Relaxed structures: amorphous SiO2/HfO2 with an oxide layer of 75% Ca and 25% Ta

Each slab has the added oxide between SiO2 below and HfO2 above. Learned potentials melted, quenched and relaxed it. DFT then relaxed only its middle, for up to 12 steps.

A slab (Ca6Hf24O107Si24Ta2), relaxed in r2SCAN:
163
Lattice="10.5 0 0 0 10.5 0 0 0 29" pbc="T T F"
O 7.487 4.775 5.275
O 4.785 4.361 5.384
O 6.222 2.207 5.547
O 2.153 3.563 5.744
O 9.976 4.324 5.708
O 9.567 6.902 5.74
Si 6.265 3.812 5.833
O 0.274 1.742 6.034
Si 8.825 5.439 6.038
O 1.538 8.068 5.96
O 9.984 9.557 6.129
O 6.051 10.086 6.107
O 8.296 1.01 6.201
Si 0.625 3.317 6.278
Si 3.409 4.463 6.267
O 2.889 5.972 6.289
O 4.306 8.141 6.364
Si 6.728 1.001 6.531
Si 10.488 8.053 6.478
Si 9.77 0.587 6.622
Si 2.859 7.511 6.729
Si 5.507 8.925 7.11
O 6.395 3.799 7.454
O 8.242 5.737 7.524
O 6.797 7.999 7.548
O 0.604 3.731 7.833
O 3.838 4.085 7.801
O 0.049 7.833 8.13
O 9.853 0.628 8.229
O 6.477 1.127 8.159
Si 7.15 6.618 8.341
O 2.609 7.785 8.312
O 4.895 9.647 8.429
Si 5.287 4.387 8.463
O 5.663 5.964 8.529
Si 1.288 8.102 9.125
Si 5.954 0.092 9.311
Si 0.577 3.331 9.412
Si 0.308 0.496 9.5
O 1.33 1.821 9.501
O 1.258 9.695 9.482
O 7.741 7.067 9.775
O 7.273 9.713 9.764
O 5.283 3.9 10.002
O 9.661 3.016 10.185
O 1.324 4.495 10.184
O 1.284 7.148 10.41
O 5.258 0.783 10.554
Si 7.444 8.388 10.672
O 9.993 0.541 10.878
Ca 3.092 1.038 10.924
O 3.464 5.61 11.021
Si 1.836 5.712 11.14
Si 4.418 4.345 11.374
Si 9.543 2.001 11.509
O 6.034 8.234 11.483
O 8.686 8.482 11.738
O 3.688 2.988 11.812
O 2.306 9.667 12.011
O 8.22 1.86 12.344
Ca 5.973 2.207 12.351
O 0.342 2.429 12.46
O 5.567 4.66 12.501
Ca 0.77 8.057 12.532
O 1.277 5.895 12.588
Si 5.683 8.476 13.049
O 8.024 6.618 13.4
Si 8.406 8.205 13.362
O 4.54 9.584 13.384
Si 2.905 9.801 13.489
O 7.069 9.073 13.716
O 2.571 0.896 13.822
O 5.289 7.116 13.792
Ta 6.697 5.417 14.011
Ta 1.212 2.151 14.101
O 7.654 3.906 14.138
O 9.727 8.56 14.147
O 5.509 1.968 14.487
O 2.238 8.707 14.472
Ca 8.116 1.847 14.824
O 1.816 3.705 14.938
O 10.441 1.4 15.1
Ca 4.179 7.9 15.588
Si 5.241 1.144 15.817
O 6.591 5.794 15.825
O 3.99 0.077 15.944
O 0.38 5.783 15.937
Ca 0.531 8.171 15.931
Si 1.772 4.966 15.957
O 3.137 5.824 15.96
O 6.736 0.471 16.072
O 4.947 1.937 17.283
O 1.761 4.39 17.556
O 8.806 7 17.59
O 4.995 7.194 17.585
O 1.572 9.636 17.615
O 1.676 1.675 17.692
O 8.812 1.717 17.651
O 8.674 4.484 17.74
O 8.86 9.687 17.738
Hf 6.99 5.744 17.84
O 1.675 6.975 17.814
Hf 3.39 0.464 17.937
O 5.205 4.623 17.871
Hf 7.164 0.379 18.036
Hf 10.367 5.778 18.041
Hf 10.485 0.562 18.136
Hf 3.514 5.844 18.102
O 5.281 9.933 18.074
Hf 1.74 3.061 19.238
Hf 5.199 3.126 19.192
Hf 8.679 3.114 19.222
Hf 8.717 8.296 19.247
O 6.885 1.955 19.29
O 6.931 7.192 19.299
Hf 1.695 8.354 19.299
Hf 5.207 8.369 19.279
O 3.516 1.948 19.405
O 10.472 1.963 19.569
O 0.018 4.459 19.631
O 3.471 7.218 19.604
O 10.42 7.192 19.556
O 3.324 9.742 19.648
O 3.372 4.466 19.68
O 6.995 4.458 19.677
O 7.109 9.675 19.741
O 0.003 9.753 19.725
O 1.716 3.317 21.373
O 5.219 3.314 21.371
O 8.713 3.316 21.37
O 1.721 8.567 21.377
O 5.214 8.566 21.37
O 8.715 8.565 21.373
O 1.716 0.595 21.569
O 5.214 0.594 21.57
O 8.716 0.592 21.567
O 1.717 5.845 21.567
O 5.217 5.843 21.565
O 8.717 5.844 21.567
Hf 3.466 4.731 21.853
Hf 6.965 4.731 21.854
Hf 10.466 4.732 21.855
Hf 3.465 9.98 21.858
Hf 6.964 9.981 21.855
Hf 10.466 9.982 21.858
Hf 1.716 2.068 22.957
Hf 5.215 2.068 22.958
Hf 8.715 2.069 22.955
Hf 1.718 7.316 22.959
Hf 5.217 7.317 22.955
Hf 8.716 7.317 22.958
O 3.467 3.363 23.329
O 6.966 3.365 23.331
O 10.463 3.364 23.328
O 3.469 8.612 23.335
O 6.963 8.614 23.33
O 10.465 8.613 23.333
O 3.464 0.921 23.384
O 6.966 0.922 23.38
O 10.465 0.923 23.382
O 3.468 6.17 23.38
O 6.967 6.172 23.379
O 10.467 6.171 23.381

A slab (Ca6Hf24O107Si24Ta2), relaxed in r2SCAN:
163
Lattice="10.5 0 0 0 10.5 0 0 0 29" pbc="T T F"
O 8.751 1.072 5.239
O 0.899 1.515 5.356
O 9.747 3.645 5.447
O 7.981 8.925 5.516
O 6.188 0.344 5.717
O 9.071 6.394 5.723
O 3.649 1.097 5.771
Si 9.928 2.061 5.827
Si 7.746 10.481 5.956
O 7.373 4.471 6.095
Si 8.949 4.845 6.228
Si 2.13 1.106 6.354
Si 8.864 7.868 6.398
O 10.311 8.581 6.477
Si 5.07 1.144 6.569
O 5.533 2.681 6.735
O 1.906 10.106 6.931
Si 6.373 3.944 7.246
O 9.815 1.931 7.456
O 2.064 2.247 7.488
O 8.029 0.079 7.562
O 5.334 5.141 7.587
Si 0.784 9.171 7.614
O 9.45 4.824 7.785
O 8.181 7.773 7.883
O 4.922 0.519 8.069
O 1.421 7.861 8.3
Si 9.256 0.728 8.395
O 7.304 3.575 8.54
O 10.433 10.126 8.626
O 3.167 4.187 8.736
Si 4.35 5.271 8.855
O 3.718 6.763 8.935
Si 2.384 2.801 8.951
Si 8.495 4.502 9.057
Si 8.262 7.415 9.488
Si 4.4 0.507 9.588
O 7.878 5.868 9.603
Si 0.834 7.148 9.631
O 0.792 5.56 9.657
O 3.229 1.633 9.768
O 3.707 9.515 9.767
O 8.932 1.069 9.918
O 1.182 3.053 9.942
O 9.822 7.661 10
Si 3.534 7.921 10.1
O 9.298 3.824 10.23
O 5.168 4.938 10.184
O 7.181 8.06 10.516
O 5.554 0.924 10.646
Si 0.318 4.251 10.583
O 1.981 7.674 10.725
O 4.604 7.644 11.246
Si 9.267 1.075 11.532
Si 6.16 7.591 11.744
Si 5.289 4.779 11.789
Si 6.204 1.674 11.995
O 10.473 1.993 12.025
O 5.873 3.283 12.03
O 7.811 1.538 12.101
O 0.393 4.745 12.07
O 6.297 6.021 12.229
O 9.635 10.069 12.184
O 3.808 4.932 12.44
Ca 0.716 6.843 12.745
Ca 2.314 1.183 12.838
O 6.261 8.704 12.895
O 5.557 0.926 13.244
O 2.5 3.072 13.824
Ca 0.199 3.352 13.814
O 9.216 7.382 13.799
Si 3.043 4.59 13.881
Ta 10.166 9.728 14.02
O 3.444 10.218 14.121
O 1.693 5.462 14.173
Ta 5.213 9.685 14.231
O 0.601 0.753 14.346
O 1.045 8.511 14.386
O 4.139 5.001 14.987
O 4.68 8.101 15.101
Si 8.548 6.864 15.158
O 8.804 9.967 15.243
O 8.786 5.215 15.336
O 7.053 7.36 15.608
Ca 0.972 6.538 15.949
O 6.065 10.293 15.853
Ca 2.691 9.324 16.099
Hf 4.886 6.297 16.217
O 6.361 4.685 16.406
O 9.399 7.544 16.416
Si 7.931 4.54 16.622
O 2.936 7.086 16.553
Hf 7.599 9.214 16.592
O 8.418 3.002 16.902
Ca 6.038 1.955 17.392
O 3.649 0.244 17.794
O 8.074 0.373 17.86
O 8.347 5.452 17.931
O 0.75 0.552 18.046
O 4.139 2.897 17.979
O 0.842 3.056 17.951
O 4.263 5.609 18.065
O 0.803 5.811 18.126
O 0.964 8.287 18.06
Hf 9.657 1.878 18.265
Hf 2.499 1.884 18.441
O 4.559 8.213 18.404
O 7.738 8.289 18.381
Hf 9.677 7.144 18.512
Hf 2.799 7.093 18.604
O 6.341 3.236 19.294
Hf 4.468 4.278 19.519
Hf 4.223 9.788 19.502
O 9.459 3.303 19.641
Hf 0.832 4.425 19.599
Hf 0.892 9.694 19.601
Hf 7.72 4.568 19.725
Hf 7.976 9.832 19.676
O 6.086 0.108 19.944
O 2.554 3.302 19.894
O 9.686 8.597 19.917
O 9.554 0.646 20.036
O 2.58 8.6 19.98
O 2.54 0.626 20.093
O 2.563 5.769 20.115
O 9.589 5.849 20.127
O 6.089 5.668 20.155
O 0.839 4.615 21.765
O 4.331 4.608 21.762
O 7.833 4.609 21.76
O 0.832 9.864 21.76
O 4.333 9.86 21.758
O 7.837 9.858 21.758
O 0.835 1.892 21.951
O 4.334 1.885 21.954
O 7.836 1.885 21.954
O 0.836 7.141 21.954
O 4.334 7.134 21.956
O 7.836 7.135 21.955
Hf 2.582 0.774 22.24
Hf 6.084 0.772 22.242
Hf 9.586 0.773 22.243
Hf 2.584 6.022 22.249
Hf 6.084 6.021 22.245
Hf 9.586 6.024 22.244
Hf 0.836 3.358 23.346
Hf 4.334 3.357 23.345
Hf 7.835 3.357 23.343
Hf 0.836 8.611 23.344
Hf 4.335 8.608 23.342
Hf 7.836 8.608 23.343
O 6.083 4.65 23.718
O 2.585 4.652 23.725
O 9.582 4.651 23.715
O 2.583 9.903 23.713
O 6.084 9.901 23.714
O 9.583 9.901 23.718
O 2.583 2.209 23.769
O 6.085 2.209 23.768
O 9.587 2.209 23.771
O 2.585 7.462 23.772
O 6.085 7.46 23.769
O 9.586 7.46 23.771

A slab (Ca6Hf24O107Si24Ta2), relaxed in r2SCAN:
163
Lattice="10.5 0 0 0 10.5 0 0 0 30" pbc="T T F"
O 8.5 3.417 5.431
O 6.526 1.433 5.949
Si 7.221 2.867 6.35
O 3.839 0.305 6.519
O 5.876 3.805 6.563
Si 9.366 3.855 6.82
Si 5.399 0.698 6.915
O 0.466 3.497 7.04
O 9.153 5.465 6.972
O 6.089 9.77 7.183
O 1.533 9.385 7.37
Si 2.679 0.043 7.666
O 8.234 2.994 7.702
O 3.312 3.668 7.663
O 7.688 7.738 7.76
O 1.906 1.447 7.898
Si 4.943 3.433 7.874
Si 1.785 3.06 7.965
O 5.182 1.82 8.105
Si 8.811 6.591 8.093
O 10.291 7.312 8.285
Si 6.584 8.789 8.35
Si 1.046 8.331 8.549
O 2.461 7.602 8.992
O 5.242 8.067 8.973
O 3.459 9.999 9.012
O 5.672 4.279 9.053
O 8.081 5.749 9.291
O 7.314 9.8 9.399
O 1.367 3.552 9.461
Si 3.756 8.474 9.544
O 0.505 9.265 9.762
Si 7.001 4.603 9.985
O 8.073 3.703 10.695
Si 1.449 4.308 10.909
O 0.948 5.827 10.85
Si 7.379 9.889 11.002
O 3.787 8.291 11.146
O 6.271 5.328 11.314
Si 10.493 9.464 11.275
O 6.978 0.87 11.449
Ca 9.341 5.588 11.415
O 8.888 9.525 11.392
O 6.382 8.791 11.692
O 0.732 0.312 11.806
O 0.258 3.607 11.831
O 2.829 4.296 11.75
O 0.325 8.207 12.274
Si 4.864 8.889 12.278
O 4.522 10.466 12.359
Ca 2.285 6.875 12.567
O 8.935 1.937 12.749
Si 7.364 1.659 12.797
Si 6.207 4.579 12.758
O 3.594 2.327 12.864
O 6.494 3.01 12.925
Si 10.099 2.945 13.14
Si 0.86 0.467 13.429
Si 3.315 3.895 13.377
O 4.748 4.831 13.411
Si 3.818 0.882 13.478
O 9.459 6.662 13.642
O 4.497 8.061 13.578
O 7.215 5.423 13.767
O 2.396 0.115 13.852
O 0.677 2.011 13.902
O 2.298 5.134 13.997
Si 10.349 8.197 14.002
O 10.34 9.906 14.041
O 7.109 0.701 14.085
O 9.503 4.128 14.061
Si 8.711 5.468 14.503
O 1.258 7.709 14.621
O 4.59 0.726 14.89
O 3.357 3.382 15.047
Ca 5.645 6.745 15.081
O 9.35 8.264 15.403
O 6.692 8.675 15.568
Ca 3.074 9.083 15.552
Ta 6.371 0.358 15.835
Ta 2.954 5.183 15.882
O 3.571 6.919 15.852
O 8.438 5.542 16.082
Si 8.108 8.634 16.34
O 6.508 1.969 16.564
Ca 4.275 2.369 16.769
O 4.599 4.713 16.849
O 1.428 5.143 16.917
Ca 0.42 7.414 16.856
O 8.114 10.193 16.935
O 1.478 9.498 17.005
O 4.923 10.361 17.141
O 8.31 7.698 17.622
Hf 8.123 5.675 18.184
O 6.244 6.524 18.418
O 10.167 6.021 18.643
O 3.198 3.444 18.678
O 10.314 3.42 18.686
O 6.801 4.053 18.772
O 3.063 5.994 18.844
O 10.249 8.627 18.84
Hf 4.871 5.068 18.909
O 3.253 8.653 18.853
Hf 1.464 9.809 18.895
Hf 1.315 4.755 18.997
Hf 8.615 9.964 19.048
O 6.637 9.3 19.105
Hf 4.739 10.053 19.111
O 10.445 0.576 19.445
O 2.866 0.704 19.377
O 8.103 1.294 19.75
O 5.218 1.372 19.876
Hf 10.001 2.36 20.241
O 8.222 6.394 20.168
Hf 3.349 2.372 20.32
Hf 6.766 2.701 20.265
Hf 6.562 7.605 20.28
Hf 3.093 7.345 20.383
Hf 10.112 7.3 20.354
O 1.304 6.14 20.586
O 4.936 6.373 20.552
O 1.45 3.311 20.718
O 4.915 3.726 20.74
O 1.441 8.739 20.788
O 8.507 8.866 20.792
O 8.483 3.587 20.892
O 4.846 8.89 20.855
O 3.177 2.404 22.462
O 6.673 2.408 22.465
O 10.179 2.412 22.46
O 3.178 7.656 22.453
O 6.678 7.66 22.457
O 10.178 7.661 22.461
O 3.178 4.93 22.649
O 10.179 10.188 22.648
O 6.679 4.934 22.652
O 10.177 4.939 22.659
O 3.179 10.183 22.656
O 6.68 10.187 22.65
Hf 1.425 3.819 22.944
Hf 4.928 3.815 22.943
Hf 8.429 3.822 22.946
Hf 1.428 9.07 22.939
Hf 4.93 9.069 22.94
Hf 8.429 9.071 22.94
Hf 3.179 1.153 24.046
Hf 6.679 1.153 24.046
Hf 10.18 1.155 24.042
Hf 3.179 6.403 24.037
Hf 6.679 6.406 24.041
Hf 10.179 6.409 24.046
O 1.425 2.447 24.418
O 4.924 2.448 24.422
O 8.43 2.447 24.416
O 1.431 7.699 24.412
O 4.928 7.698 24.411
O 8.428 7.7 24.414
O 1.427 0.005 24.468
O 4.931 0.006 24.467
O 8.43 0.005 24.468
O 1.431 5.257 24.47
O 4.928 5.257 24.463
O 8.426 5.258 24.474

A slab (Ca6Hf24O107Si24Ta2), relaxed in r2SCAN:
163
Lattice="10.5 0 0 0 10.5 0 0 0 29" pbc="T T F"
O 8.848 3.365 5.344
O 1.021 2.878 5.364
O 9.662 0.844 5.495
O 3.728 3.622 5.53
O 8.934 8.699 5.492
O 1.872 5.429 5.551
O 8.555 5.945 5.574
O 5.6 1.878 5.832
O 6.349 4.383 5.826
Si 10.038 2.383 5.884
Si 2.183 3.877 5.96
Si 7.954 4.515 6.09
O 3.03 7.819 6.178
Si 8.817 10.15 6.226
Si 5.149 3.364 6.278
Si 9.135 7.288 6.293
O 4.617 9.996 6.347
O 7.244 10.468 6.343
Si 1.817 6.752 6.506
O 0.26 7.228 6.471
Si 5.798 0.552 6.723
Si 4.233 8.568 7.013
O 5.679 7.827 7.208
O 10.024 2.492 7.512
O 2.139 3.711 7.58
O 8.171 4.303 7.706
O 8.223 7.359 7.652
O 9.385 9.998 7.728
O 4.959 3.397 7.906
O 2.187 6.271 8.018
O 5.723 0.973 8.305
Si 6.803 7.678 8.377
Si 9.48 3.697 8.454
O 3.749 8.803 8.527
O 1.15 9.013 8.525
O 0.044 4.913 8.556
Si 1.66 4.864 8.613
Si 5.193 2.285 9.043
Si 10.202 9.527 9.009
O 6.252 6.476 9.326
O 7.061 8.945 9.388
Si 2.505 8.982 9.499
O 3.743 2.049 9.633
O 8.868 3.351 9.897
O 9.487 8.314 9.897
O 6.319 2.608 10.136
O 10.312 0.191 10.176
O 1.916 4.547 10.184
O 2.594 10.325 10.36
O 2.678 7.719 10.528
Si 8.047 8.651 10.663
Si 7.519 3.398 10.815
Si 3.184 1.238 10.923
Si 6.325 6.303 10.939
O 6.845 4.812 11.236
O 1.839 2.087 11.293
O 7.458 7.364 11.445
Si 1.713 3.649 11.58
O 4.917 9.011 11.646
O 4.838 6.408 11.661
Si 3.908 7.832 11.65
O 8.492 9.779 11.753
Si 10.035 10.38 11.763
O 4.183 1.3 12.115
O 0.107 3.7 12.051
Ca 0.218 6.099 12.148
O 8.063 2.749 12.182
O 0.621 9.308 12.347
O 2.474 4.493 12.685
O 10.069 1.167 12.775
Si 9.538 2.736 12.865
O 2.978 7.942 13.012
O 8.88 5.539 13.054
Si 1.584 8.657 13.542
Ca 4.476 10.237 13.524
Ca 4.445 4.763 13.687
O 0.738 7.323 13.998
O 9.332 3.101 14.422
Hf 8.011 4.807 14.527
O 6.334 6.163 14.518
O 1.958 9.754 14.644
O 6.263 3.546 14.714
O 4.434 1.534 15.012
O 4.981 8.765 15.214
Ca 0.256 0.736 15.403
O 9.71 9.23 15.551
O 3.897 5.877 15.761
Ta 5.386 7.12 15.842
Hf 10.329 7.444 15.813
O 8.933 5.946 15.861
Ta 5.616 2.38 16.046
O 7.116 1.353 16.609
Ca 2.998 9.552 16.94
O 1.501 7.354 16.963
O 1.697 0.987 17.198
O 6.791 7.284 17.179
O 4.617 3.529 17.294
Ca 8.241 9.551 17.256
O 9.581 0.906 17.48
O 7.106 4.144 17.463
O 4.448 0.869 17.557
O 2.021 4.138 17.591
O 4.269 7.619 17.604
O 9.63 4.112 17.684
Hf 2.899 5.982 17.684
O 9.448 7.579 17.724
Hf 2.946 2.337 17.986
Hf 8.367 2.485 17.957
Hf 8.292 5.825 17.953
O 1.531 9.401 18.84
O 6.709 9.45 18.842
Hf 0.394 0.596 19.036
Hf 5.666 4.109 19.099
Hf 0.386 7.816 19.136
Hf 5.635 7.754 19.104
Hf 5.528 0.537 19.19
O 6.771 2.263 19.205
Hf 0.508 4.194 19.155
O 1.508 6.046 19.225
O 4.199 5.65 19.324
O 6.753 5.915 19.331
O 1.519 2.356 19.416
O 9.502 2.391 19.616
O 4.235 2.45 19.63
O 9.501 5.812 19.602
O 9.594 9.468 19.587
O 4.336 9.376 19.654
O 0.169 0.639 21.225
O 5.422 0.642 21.244
O 0.17 4.134 21.229
O 5.42 4.141 21.244
O 0.17 7.64 21.227
O 5.423 7.636 21.243
O 2.894 0.638 21.431
O 8.141 0.635 21.428
O 2.896 4.135 21.434
O 8.14 4.137 21.422
O 2.897 7.64 21.433
O 8.142 7.635 21.419
Hf 4.012 2.386 21.73
Hf 9.258 2.387 21.706
Hf 4.013 5.888 21.727
Hf 9.26 5.886 21.706
Hf 4.01 9.389 21.726
Hf 9.258 9.386 21.705
Hf 1.417 0.636 22.814
Hf 6.677 0.634 22.826
Hf 1.421 4.133 22.816
Hf 6.677 4.136 22.823
Hf 1.421 7.637 22.814
Hf 6.679 7.633 22.821
O 0.127 2.385 23.181
O 5.383 2.39 23.203
O 7.825 2.387 23.239
O 0.128 5.887 23.181
O 2.568 5.886 23.243
O 5.381 5.888 23.203
O 7.826 5.886 23.237
O 0.125 9.392 23.18
O 2.567 9.386 23.247
O 5.381 9.389 23.198
O 7.825 9.38 23.24
O 2.569 2.384 23.251

A slab (Ca6Hf24O107Si24Ta2), relaxed in r2SCAN:
163
Lattice="10.5 0 0 0 10.5 0 0 0 29" pbc="T T F"
O 0.058 4.29 5.224
O 0.013 8.662 5.216
O 9.067 2.102 5.332
O 8.322 10.027 5.295
O 1.52 6.485 5.467
O 8.272 7.332 5.489
O 6.614 1.457 5.613
O 2.605 4.09 5.589
O 2.578 8.879 5.556
O 8.034 4.657 5.686
Si 9.26 3.594 5.893
Si 1.286 8.006 5.944
Si 9.034 8.709 5.865
Si 8.101 0.973 5.968
Si 1.323 4.971 5.963
O 4.821 10.1 5.979
O 4.25 2.17 6.073
O 4.728 7.453 6.11
O 4.949 4.838 6.411
Si 3.943 8.838 6.406
Si 5.319 1.043 6.469
Si 3.852 3.66 6.501
Si 8.076 6.075 6.493
Si 5.199 6.271 7.116
O 6.773 6.34 7.377
O 9.481 3.463 7.51
O 9.126 8.83 7.49
O 8.233 0.871 7.591
O 1.112 4.947 7.592
O 9.29 6.03 7.574
O 1.049 8.034 7.557
O 3.565 8.89 7.985
O 5.707 0.946 8.059
O 3.523 3.583 8.061
Si 10.117 4.784 8.214
Si 10.39 8.672 8.492
O 4.507 6.543 8.563
Si 7.152 0.854 8.81
O 1.491 1.993 8.838
O 0.297 10.135 8.949
Si 4.034 4.922 9.049
O 7.205 2.343 9.554
Si 1.66 3.507 9.613
Si 3.462 8.998 9.641
O 0.086 4.211 9.695
O 2.574 4.93 9.693
O 10.057 7.634 9.688
Si 1.229 0.654 9.784
O 5.357 4.369 9.763
O 7.446 10.304 9.961
O 2.688 10.44 9.97
O 2.502 7.807 10.408
O 4.836 8.976 10.385
Si 6.4 3.358 10.548
O 0.491 1.051 11.131
O 2.084 3.088 11.141
O 7.66 4.311 11.052
Si 9.66 7.796 11.244
Ca 9.518 2.818 11.54
O 9.194 9.29 11.527
Si 7.85 10.259 11.568
O 8.582 6.696 11.652
O 5.636 2.674 11.753
Si 2.009 7.248 11.861
O 1.912 5.648 12.042
Ca 3.737 1.439 12.172
O 0.499 7.791 12.168
Ca 5.294 7.848 12.172
O 8.415 1.082 12.256
Si 7.807 5.414 12.3
O 6.809 9.424 12.415
Si 2.062 4.091 12.478
O 6.352 5.798 12.828
O 2.472 10.308 13.009
Ca 0.164 10.35 13.032
O 0.628 3.629 13.138
O 2.939 7.755 13.085
O 3.359 3.725 13.267
O 8.793 4.642 13.322
Ca 5.473 3.824 13.786
Si 3.155 9.203 13.965
O 4.731 9.07 14.169
O 4.544 1.514 14.346
Ca 6.911 9.202 14.587
Ta 10.286 4.474 14.762
O 9.451 9.477 14.905
O 0.098 6.285 15.047
O 2.312 9.352 15.365
O 7.894 7.223 15.486
O 1.295 3.842 15.702
O 6.442 2.947 15.758
O 9.051 3.816 15.947
Hf 9.765 7.906 15.89
O 6.783 0.411 16.026
Ta 5.157 1.492 16.019
O 4.169 2.862 16.967
O 5.963 5.157 17.084
O 4.196 0.256 17.23
Hf 7.059 6.828 17.245
O 6.33 8.732 17.239
Hf 2.36 10.053 17.235
Hf 7.473 3.634 17.287
O 0.898 8.247 17.268
Hf 2.295 3.312 17.354
O 3.117 5.314 17.384
O 1.498 1.401 17.537
Hf 7.814 10.268 17.586
O 8.28 1.8 17.784
O 8.784 8.198 17.814
O 8.472 5.495 17.858
O 3.56 8.414 17.941
Hf 2.34 6.908 18.122
O 9.839 10.402 18.068
O 0.484 3.642 18.362
Hf 10.064 1.804 18.811
Hf 4.783 4.88 18.868
O 5.757 6.836 18.958
Hf 5.28 8.754 19
O 6.343 3.571 19.126
Hf 10.374 8.755 19.115
Hf 9.877 5.071 19.186
O 0.626 6.81 19.337
O 1.628 9.763 19.329
O 6.79 10.235 19.281
O 3.121 3.607 19.426
O 8.865 3.432 19.773
O 3.232 6.372 19.821
O 9.085 0.873 20.44
O 0.994 1.57 20.55
O 4.094 9.337 20.612
O 0.763 4.762 20.828
O 9.001 5.83 20.828
O 5.584 5.044 20.944
O 9.173 8.661 20.884
O 6.488 8.418 21.025
Hf 2.092 3.213 21.19
Hf 7.076 3.525 21.211
Hf 2.377 10.367 21.225
Hf 7.518 10.264 21.293
O 6.381 1.603 21.366
Hf 1.984 6.474 21.447
O 1.526 8.443 21.562
O 3.404 1.763 21.717
Hf 7.655 6.947 21.973
Hf 10.075 1.449 22.136
O 3.02 4.669 22.196
O 8.709 2.944 22.257
Hf 9.864 4.757 22.353
Hf 4.863 8.584 22.428
Hf 10.248 8.727 22.594
O 0.896 -0.001 22.746
O 7.586 5.02 22.659
O 3.567 6.997 22.654
Hf 4.99 1.354 22.799
O 0.672 3.137 22.778
Hf 4.874 5.257 22.759
O 0.447 6.417 22.839
O 8.898 10.405 22.801
O 6.182 10.165 22.919
O 3.669 10.146 22.958
O 5.952 6.97 23.192
O 5.321 3.304 23.273
O 8.714 7.705 23.366

A slab (Ca6Hf24O107Si24Ta2), relaxed in r2SCAN:
163
Lattice="10.5 0 0 0 10.5 0 0 0 29" pbc="T T F"
O 4.976 3.59 5.45
O 7.311 4.863 5.502
O 5.118 6.359 5.511
O 6.064 8.851 5.563
O 5.819 0.955 5.652
O 8.28 0.032 5.783
O 0.345 1.408 5.829
O 8.697 2.614 5.756
O 3.318 1.573 5.929
Si 5.746 4.946 5.967
Si 4.845 2.131 6.202
Si 5.002 7.804 6.24
O 3.46 8.271 6.166
Si 6.719 10.214 6.187
Si 9.296 1.217 6.333
Si 8.514 4.124 6.314
O 9.864 5.05 6.26
Si 1.825 1.175 6.507
O 1.703 10.051 6.512
O 1.164 7.209 6.718
Si 2.095 8.552 6.992
Si 0.31 5.913 7.292
O 5.679 4.941 7.599
O 5.481 2.404 7.713
O 1.847 2.175 7.795
O 7.958 3.794 7.811
O 5.318 7.782 7.84
O 6.62 9.999 7.825
O 9.252 0.925 7.962
O 1.253 4.799 8.024
Si 6.4 3.652 8.284
O 9.771 6.56 8.317
O 2.117 8.838 8.591
Si 1.799 3.466 8.773
Si 5.643 9.071 8.774
O 8.858 8.914 8.991
O 4.357 10.012 9.092
O 3.327 3.927 9.2
Si 8.977 0.026 9.339
Si 9.197 7.43 9.508
Si 2.939 9.642 9.758
O 6.472 3.484 9.884
O 0.898 2.895 10.012
O 7.894 6.607 10.109
O 10.286 0.413 10.231
O 5.142 5.97 10.183
O 6.157 8.47 10.156
O 2.311 0.555 10.252
O 7.768 0.391 10.375
Si 3.903 4.896 10.392
O 0.054 7.556 10.396
Si 0.992 1.372 10.699
Si 6.373 6.953 10.687
O 2.547 5.663 10.852
O 3.208 8.714 11.062
Si 5.954 3.202 11.43
O 4.466 3.873 11.537
O 5.951 1.613 11.743
Si 7.289 0.643 11.963
Ca 9.083 3.471 11.992
Si 10.493 7.769 11.978
O 9.015 8.235 12.244
O 0.906 1.773 12.254
O 6.365 7.022 12.301
O 6.928 4.003 12.426
Si 2.028 5.746 12.388
O 0.455 6.282 12.557
Si 2.778 8.505 12.611
O 1.12 8.772 12.589
O 8.386 1.502 12.774
O 6.818 9.843 12.844
O 2.035 4.324 13.037
O 2.978 6.921 13.018
Ta 7.59 8.017 13.62
O 3.298 9.447 13.759
Ta 1.26 2.696 13.971
O 9.991 3.603 13.985
Ca 6.043 5.372 14.014
O 8.174 6.309 14.119
O 3.115 2.168 14.26
O 9.053 9.019 14.672
Ca 5.181 10.06 14.743
Ca 10.251 5.775 14.869
Ca 1.175 9.532 14.915
O 0.594 1.277 15.047
O 6.306 8.041 14.998
Ca 8.846 1.994 15.089
O 1.6 3.921 15.595
O 1.063 7.435 15.628
O 5.248 4.004 15.831
O 7.483 0.294 15.881
Hf 3.603 2.879 15.98
Si 8.621 9.655 16.069
O 4.681 1.289 16.362
O 9.932 10.049 16.982
O 8.031 8.629 17.143
O 2.066 9.535 17.147
O 10.234 5.724 17.248
O 10.002 2.44 17.326
O 7.517 5.901 17.28
O 4.982 6.158 17.28
O 5.235 9.347 17.273
O 7.139 2.527 17.42
Hf 1.241 7.334 17.544
Hf 6.139 0.72 17.632
O 2.286 2.457 17.564
Hf 0.9 3.982 17.56
Hf 6.27 4.372 17.642
Hf 6.319 7.63 17.657
Hf 1.151 0.73 17.825
O 2.245 5.484 17.9
O 7.806 0.488 18.857
Hf 8.761 2.373 18.918
Hf 8.907 5.899 18.866
Hf 3.87 6.045 18.946
O 2.686 7.74 18.924
Hf 8.976 9.329 18.937
Hf 3.666 9.55 18.864
O 7.824 4.197 19.132
O 10.367 7.711 19.079
O 5.035 4.326 19.194
O 2.37 0.412 19.282
O 5.135 0.508 19.305
O 10.262 0.621 19.338
O 10.386 4.106 19.348
O 7.773 7.608 19.255
O 5.155 7.667 19.36
O 3.935 2.387 21.003
O 9.186 2.383 21.002
O 3.937 5.88 20.998
O 9.184 5.885 20.998
O 3.935 9.396 20.995
O 9.183 9.395 20.994
O 1.21 2.385 21.201
O 6.46 2.382 21.192
O 1.207 5.882 21.195
O 6.459 5.878 21.199
O 1.208 9.386 21.192
O 6.457 9.381 21.195
Hf 0.092 0.635 21.486
Hf 5.341 0.632 21.484
Hf 0.094 4.132 21.49
Hf 5.342 4.128 21.489
Hf 0.095 7.635 21.482
Hf 5.347 7.63 21.485
Hf 2.678 2.383 22.589
Hf 7.925 2.379 22.584
Hf 2.68 5.882 22.581
Hf 7.93 5.879 22.583
Hf 2.679 9.387 22.579
Hf 7.93 9.384 22.581
O 1.526 0.632 23.013
O 3.968 0.635 22.957
O 6.774 0.632 23.01
O 9.217 0.631 22.959
O 1.529 4.136 23.015
O 3.97 4.134 22.961
O 6.778 4.128 23.014
O 9.217 4.134 22.958
O 1.533 7.635 23.004
O 3.971 7.636 22.951
O 6.783 7.63 23.01
O 9.222 7.636 22.951
